Relaxed structures from a DFT study of an ordered alloy with Y on 1 of 8 Ga sites in GaAs (F-43m); neutral Ga7YAs8 cell of symmetry F-43m, in tension along [111]

They can include metastable forms, forms that only their symmetry keeps from distorting, and reference structures, such as a clean host or a free molecule. Many lattices were held, and may come from another functional.

The crystal with its guest (Ga7YAs8), relaxed in r2SCAN with the lattice free:
{"group": "F-43m", "cell": {"a": 11.581}, "sites": [["As", "16e", 0.125, 0.125, 0.625], ["As", "16e", 0.1336, 0.1336, 0.1336], ["Ga", "4b", 0, 0, 0.5], ["Ga", "24g", 0.0011, 0.25, 0.25], ["Y", "4a", 0, 0, 0]]}

The crystal with its guest (Ga7YAs8), relaxed in r2SCAN with its tensile strain held at 1% and its other strains free:
{"group": "R3m", "cell": {"a": 8.168, "c": 20.26}, "sites": [["As", "3a", 0, 0, 0.3755], ["As", "3a", 0, 0, 0.8653], ["As", "9b", 0.0001, 0.5001, 0.8755], ["As", "9b", 0.021, 0.5105, 0.3783], ["Ga", "3a", 0, 0, 0.5001], ["Ga", "9b", 0.0007, 0.5004, 0.4994], ["Ga", "9b", 0.1674, 0.3349, 0.3339], ["Y", "3a", 0, 0, 0.9978]]}

The crystal with its guest (Ga7YAs8), relaxed in r2SCAN with its tensile strain held at 2.5% and its other strains free:
{"group": "R3m", "cell": {"a": 8.137, "c": 20.561}, "sites": [["As", "3a", 0, 0, 0.3761], ["As", "3a", 0, 0, 0.8639], ["As", "9b", 0.0001, 0.5, 0.8761], ["As", "9b", 0.0183, 0.5092, 0.3789], ["Ga", "3a", 0, 0, 0.5002], ["Ga", "9b", 0.1669, 0.3338, 0.8323], ["Ga", "9b", 0.1676, 0.3352, 0.3343], ["Y", "3a", 0, 0, 0.9948]]}

The crystal with its guest (Ga7YAs8), relaxed in r2SCAN with its tensile strain held at 5% and its other strains free:
{"group": "R3m", "cell": {"a": 8.088, "c": 21.062}, "sites": [["As", "3a", 0, 0, 0.3772], ["As", "3a", 0, 0, 0.8621], ["As", "9b", 0.0003, 0.5001, 0.8769], ["As", "9b", 0.0141, 0.507, 0.3796], ["Ga", "3a", 0, 0, 0.5005], ["Ga", "9b", 0.1676, 0.3353, 0.8316], ["Ga", "9b", 0.1677, 0.3354, 0.335], ["Y", "3a", 0, 0, 0.9908]]}

The crystal with its guest (Ga7YAs8), relaxed in r2SCAN with its tensile strain held at 7.5% and its other strains free:
{"group": "R3m", "cell": {"a": 8.048, "c": 21.564}, "sites": [["As", "3a", 0, 0, 0.3776], ["As", "3a", 0, 0, 0.8611], ["As", "9b", 0.0006, 0.5003, 0.877], ["As", "9b", 0.0103, 0.5051, 0.3802], ["Ga", "3a", 0, 0, 0.5008], ["Ga", "9b", 0.1678, 0.3356, 0.3359], ["Ga", "9b", 0.1681, 0.3361, 0.8311], ["Y", "3a", 0, 0, 0.9879]]}

The crystal with its guest (Ga7YAs8), relaxed in r2SCAN with its tensile strain held at 10% and its other strains free:
{"group": "R3m", "cell": {"a": 8.015, "c": 22.065}, "sites": [["As", "3a", 0, 0, 0.3782], ["As", "3a", 0, 0, 0.8602], ["As", "9b", 0.0011, 0.5006, 0.8767], ["As", "9b", 0.0066, 0.5033, 0.3804], ["Ga", "3a", 0, 0, 0.5016], ["Ga", "9b", 0.1678, 0.3357, 0.3372], ["Ga", "9b", 0.1685, 0.3371, 0.8305], ["Y", "3a", 0, 0, 0.9855]]}

The crystal with its guest (Ga7YAs8), relaxed in r2SCAN with its tensile strain held at 15% and its other strains free:
{"group": "R3m", "cell": {"a": 7.969, "c": 23.068}, "sites": [["As", "3a", 0, 0, 0.3804], ["As", "3a", 0, 0, 0.8557], ["As", "9b", 0.0013, 0.5007, 0.8722], ["As", "9b", 0.1702, 0.3404, 0.714], ["Ga", "3a", 0, 0, 0.5009], ["Ga", "9b", 0.1692, 0.3385, 0.3467], ["Ga", "9b", 0.1708, 0.3416, 0.8289], ["Y", "3a", 0, 0, 0.978]]}

The crystal with its guest (Ga7YAs8), relaxed in r2SCAN with its tensile strain held at 13.75% and its other strains free:
{"group": "R3m", "cell": {"a": 7.976, "c": 22.817}, "sites": [["As", "3a", 0, 0, 0.1425], ["As", "3a", 0, 0, 0.6206], ["As", "9b", 0.0017, 0.5009, 0.6195], ["As", "9b", 0.1675, 0.3351, 0.4589], ["Ga", "3a", 0, 0, 0.498], ["Ga", "9b", 0.0036, 0.5018, 0.991], ["Ga", "9b", 0.0064, 0.5032, 0.5038], ["Y", "3a", 0, 0, 0.0192]]}

The crystal with its guest (Ga7YAs8), relaxed in r2SCAN with its tensile strain held at 12.5% and its other strains free:
{"group": "R3m", "cell": {"a": 7.987, "c": 22.566}, "sites": [["As", "3a", 0, 0, 0.1414], ["As", "3a", 0, 0, 0.6211], ["As", "9b", 0.1673, 0.3347, 0.9528], ["As", "9b", 0.1674, 0.3347, 0.4579], ["Ga", "3a", 0, 0, 0.4983], ["Ga", "9b", 0.0032, 0.5016, 0.9932], ["Ga", "9b", 0.0055, 0.5027, 0.5034], ["Y", "3a", 0, 0, 0.0175]]}

The crystal with its guest (Ga7YAs8), relaxed in PBEsol with the lattice free:
{"group": "F-43m", "cell": {"a": 11.55}, "sites": [["As", "16e", 0.125, 0.125, 0.375], ["As", "16e", 0.1334, 0.1334, 0.8666], ["Ga", "4b", 0, 0, 0.5], ["Ga", "24g", 0.0007, 0.25, 0.75], ["Y", "4a", 0, 0, 0]]}

The crystal with its guest (Ga7YAs8), relaxed in PBEsol with its tensile strain held at 1% and its other strains free:
{"group": "R3m", "cell": {"a": 8.143, "c": 20.205}, "sites": [["As", "3a", 0, 0, 0.3756], ["As", "3a", 0, 0, 0.8652], ["As", "9b", 0, 0.5, 0.8756], ["As", "9b", 0.02, 0.51, 0.3783], ["Ga", "3a", 0, 0, 0.5001], ["Ga", "9b", 0.1667, 0.3335, 0.8328], ["Ga", "9b", 0.1672, 0.3344, 0.3339], ["Y", "3a", 0, 0, 0.9973]]}

The crystal with its guest (Ga7YAs8), relaxed in PBEsol with its tensile strain held at 2.5% and its other strains free:
{"group": "R3m", "cell": {"a": 8.109, "c": 20.505}, "sites": [["As", "3a", 0, 0, 0.3763], ["As", "3a", 0, 0, 0.8636], ["As", "9b", 0.0171, 0.5086, 0.3789], ["As", "9b", 0.1667, 0.3334, 0.2097], ["Ga", "3a", 0, 0, 0.5001], ["Ga", "9b", 0.1673, 0.3346, 0.8324], ["Ga", "9b", 0.1674, 0.3348, 0.3342], ["Y", "3a", 0, 0, 0.9942]]}

The crystal with its guest (Ga7YAs8), relaxed in PBEsol with its tensile strain held at 5% and its other strains free:
{"group": "R3m", "cell": {"a": 8.059, "c": 21.005}, "sites": [["As", "3a", 0, 0, 0.138], ["As", "3a", 0, 0, 0.6228], ["As", "9b", 0.1667, 0.3334, 0.4562], ["As", "9b", 0.1731, 0.3461, 0.9536], ["Ga", "3a", 0, 0, 0.4998], ["Ga", "9b", 0.0019, 0.5009, 0.9986], ["Ga", "9b", 0.0026, 0.5013, 0.5015], ["Y", "3a", 0, 0, 0.0096]]}

The crystal with its guest (Ga7YAs8), relaxed in PBEsol with its tensile strain held at 7.5% and its other strains free:
{"group": "R3m", "cell": {"a": 8.014, "c": 21.505}, "sites": [["As", "3a", 0, 0, 0.1393], ["As", "3a", 0, 0, 0.622], ["As", "9b", 0.1669, 0.3337, 0.4558], ["As", "9b", 0.1709, 0.3418, 0.953], ["Ga", "3a", 0, 0, 0.4994], ["Ga", "9b", 0.0021, 0.501, 0.9978], ["Ga", "9b", 0.0038, 0.5019, 0.5022], ["Y", "3a", 0, 0, 0.0128]]}

The crystal with its guest (Ga7YAs8), relaxed in PBEsol with its tensile strain held at 10% and its other strains free:
{"group": "R3m", "cell": {"a": 7.975, "c": 22.005}, "sites": [["As", "3a", 0, 0, 0.3786], ["As", "3a", 0, 0, 0.8596], ["As", "9b", 0.0008, 0.5004, 0.8775], ["As", "9b", 0.0041, 0.5021, 0.3806], ["Ga", "3a", 0, 0, 0.5011], ["Ga", "9b", 0.1678, 0.3356, 0.3368], ["Ga", "9b", 0.1691, 0.3383, 0.8305], ["Y", "3a", 0, 0, 0.9844]]}

The crystal with its guest (Ga7YAs8), relaxed in PBEsol with its tensile strain held at 12.5% and its other strains free:
{"group": "R3m", "cell": {"a": 7.944, "c": 22.505}, "sites": [["As", "3a", 0, 0, 0.3794], ["As", "3a", 0, 0, 0.8583], ["As", "9b", 0.0014, 0.5007, 0.8766], ["As", "9b", 0.1672, 0.3344, 0.7141], ["Ga", "3a", 0, 0, 0.5017], ["Ga", "9b", 0.1681, 0.3361, 0.3391], ["Ga", "9b", 0.1698, 0.3396, 0.8299], ["Y", "3a", 0, 0, 0.9817]]}

The crystal with its guest (Ga7YAs8), relaxed in PBEsol with its tensile strain held at 15% and its other strains free:
{"group": "R3m", "cell": {"a": 7.922, "c": 23.005}, "sites": [["As", "3a", 0, 0, 0.3809], ["As", "3a", 0, 0, 0.8557], ["As", "9b", 0.0016, 0.5008, 0.8742], ["As", "9b", 0.1713, 0.3426, 0.7142], ["Ga", "3a", 0, 0, 0.5011], ["Ga", "9b", 0.1688, 0.3376, 0.3444], ["Ga", "9b", 0.1711, 0.3421, 0.8288], ["Y", "3a", 0, 0, 0.9777]]}

The crystal with its guest (Ga7YAs8), relaxed in PBEsol with its tensile strain held at 14.37% and its other strains free:
{"group": "R3m", "cell": {"a": 7.924, "c": 22.879}, "sites": [["As", "3a", 0, 0, 0.3804], ["As", "3a", 0, 0, 0.8565], ["As", "9b", 0.0016, 0.5008, 0.8752], ["As", "9b", 0.1701, 0.3402, 0.7141], ["Ga", "3a", 0, 0, 0.5014], ["Ga", "9b", 0.1685, 0.337, 0.3424], ["Ga", "9b", 0.1707, 0.3414, 0.8292], ["Y", "3a", 0, 0, 0.9789]]}

The crystal with its guest (Ga7YAs8), relaxed in PBEsol with its tensile strain held at 13.75% and its other strains free:
{"group": "R3m", "cell": {"a": 7.931, "c": 22.755}, "sites": [["As", "3a", 0, 0, 0.3801], ["As", "3a", 0, 0, 0.8571], ["As", "9b", 0.0014, 0.5007, 0.8758], ["As", "9b", 0.1691, 0.3381, 0.7141], ["Ga", "3a", 0, 0, 0.5014], ["Ga", "9b", 0.1684, 0.3368, 0.3411], ["Ga", "9b", 0.1704, 0.3408, 0.8295], ["Y", "3a", 0, 0, 0.9799]]}

The crystal with its guest (Ga7YAs8), relaxed in PBEsol with its tensile strain held at 13.23% and its other strains free:
{"group": "R3m", "cell": {"a": 7.936, "c": 22.651}, "sites": [["As", "3a", 0, 0, 0.3797], ["As", "3a", 0, 0, 0.8577], ["As", "9b", 0.0014, 0.5007, 0.8762], ["As", "9b", 0.1682, 0.3363, 0.7141], ["Ga", "3a", 0, 0, 0.5015], ["Ga", "9b", 0.1682, 0.3365, 0.34], ["Ga", "9b", 0.1701, 0.3402, 0.8297], ["Y", "3a", 0, 0, 0.9807]]}

The crystal with its guest (Ga7YAs8), relaxed in RPBE with the lattice free:
{"group": "F-43m", "cell": {"a": 11.851}, "sites": [["As", "16e", 0.125, 0.125, 0.375], ["As", "16e", 0.1328, 0.1328, 0.8672], ["Ga", "4b", 0, 0, 0.5], ["Ga", "24g", 0.0014, 0.25, 0.75], ["Y", "4a", 0, 0, 0]]}

The crystal with its guest (Ga7YAs8), relaxed in RPBE with its tensile strain held at 1% and its other strains free:
{"group": "R3m", "cell": {"a": 8.358, "c": 20.732}, "sites": [["As", "3a", 0, 0, 0.1336], ["As", "3a", 0, 0, 0.6246], ["As", "9b", 0.1667, 0.3334, 0.4579], ["As", "9b", 0.1762, 0.3525, 0.9553], ["Ga", "3a", 0, 0, 0.5], ["Ga", "9b", 0.0021, 0.501, 0.9994], ["Ga", "9b", 0.1673, 0.3347, 0.8341], ["Y", "3a", 0, 0, 0.0019]]}

The crystal with its guest (Ga7YAs8), relaxed in RPBE with its tensile strain held at 2.5% and its other strains free:
{"group": "R3m", "cell": {"a": 8.328, "c": 21.039}, "sites": [["As", "3a", 0, 0, 0.376], ["As", "3a", 0, 0, 0.8651], ["As", "9b", 0.0001, 0.5, 0.876], ["As", "9b", 0.0167, 0.5083, 0.3785], ["Ga", "3a", 0, 0, 0.5002], ["Ga", "9b", 0.0003, 0.5001, 0.4989], ["Ga", "9b", 0.1678, 0.3356, 0.3343], ["Y", "3a", 0, 0, 0.9953]]}

The crystal with its guest (Ga7YAs8), relaxed in RPBE with its tensile strain held at 5% and its other strains free:
{"group": "R3m", "cell": {"a": 8.281, "c": 21.553}, "sites": [["As", "3a", 0, 0, 0.3769], ["As", "3a", 0, 0, 0.8637], ["As", "9b", 0.0003, 0.5002, 0.8765], ["As", "9b", 0.0129, 0.5065, 0.3792], ["Ga", "3a", 0, 0, 0.5005], ["Ga", "9b", 0.1672, 0.3344, 0.8316], ["Ga", "9b", 0.1679, 0.3357, 0.335], ["Y", "3a", 0, 0, 0.9918]]}

The crystal with its guest (Ga7YAs8), relaxed in RPBE with its tensile strain held at 7.5% and its other strains free:
{"group": "R3m", "cell": {"a": 8.242, "c": 22.066}, "sites": [["As", "3a", 0, 0, 0.1376], ["As", "3a", 0, 0, 0.6225], ["As", "9b", 0.167, 0.334, 0.4567], ["As", "9b", 0.1712, 0.3425, 0.9537], ["Ga", "3a", 0, 0, 0.4989], ["Ga", "9b", 0.0021, 0.5011, 0.5023], ["Ga", "9b", 0.0023, 0.5012, 0.9972], ["Y", "3a", 0, 0, 0.0113]]}

The crystal with its guest (Ga7YAs8), relaxed in RPBE with its tensile strain held at 10% and its other strains free:
{"group": "R3m", "cell": {"a": 8.212, "c": 22.579}, "sites": [["As", "3a", 0, 0, 0.3779], ["As", "3a", 0, 0, 0.8614], ["As", "9b", 0.0012, 0.5006, 0.8761], ["As", "9b", 0.0053, 0.5027, 0.3798], ["Ga", "3a", 0, 0, 0.5018], ["Ga", "9b", 0.1679, 0.3359, 0.3377], ["Ga", "9b", 0.1683, 0.3367, 0.8306], ["Y", "3a", 0, 0, 0.9863]]}

The crystal with its guest (Ga7YAs8), relaxed in RPBE with its tensile strain held at 12.5% and its other strains free:
{"group": "R3m", "cell": {"a": 8.183, "c": 23.092}, "sites": [["As", "3a", 0, 0, 0.1405], ["As", "3a", 0, 0, 0.6214], ["As", "9b", 0.0004, 0.5002, 0.6201], ["As", "9b", 0.1674, 0.3347, 0.4589], ["Ga", "3a", 0, 0, 0.4981], ["Ga", "9b", 0.0037, 0.5018, 0.992], ["Ga", "9b", 0.0055, 0.5027, 0.5033], ["Y", "3a", 0, 0, 0.0172]]}

The crystal with its guest (Ga7YAs8), relaxed in RPBE with its tensile strain held at 15% and its other strains free:
{"group": "R3m", "cell": {"a": 8.165, "c": 23.605}, "sites": [["As", "3a", 0, 0, 0.1435], ["As", "3a", 0, 0, 0.6195], ["As", "9b", 0.0095, 0.5047, 0.62], ["As", "9b", 0.167, 0.334, 0.4628], ["Ga", "3a", 0, 0, 0.5002], ["Ga", "9b", 0.006, 0.503, 0.9845], ["Ga", "9b", 0.0088, 0.5044, 0.5043], ["Y", "3a", 0, 0, 0.022]]}

The crystal with its guest (Ga7YAs8), relaxed in RPBE with its tensile strain held at 11.25% and its other strains free:
{"group": "R3m", "cell": {"a": 8.196, "c": 22.835}, "sites": [["As", "3a", 0, 0, 0.1395], ["As", "3a", 0, 0, 0.6217], ["As", "9b", 0.1672, 0.3345, 0.4579], ["As", "9b", 0.168, 0.3359, 0.9535], ["Ga", "3a", 0, 0, 0.4983], ["Ga", "9b", 0.0031, 0.5016, 0.9941], ["Ga", "9b", 0.0044, 0.5022, 0.5029], ["Y", "3a", 0, 0, 0.0154]]}
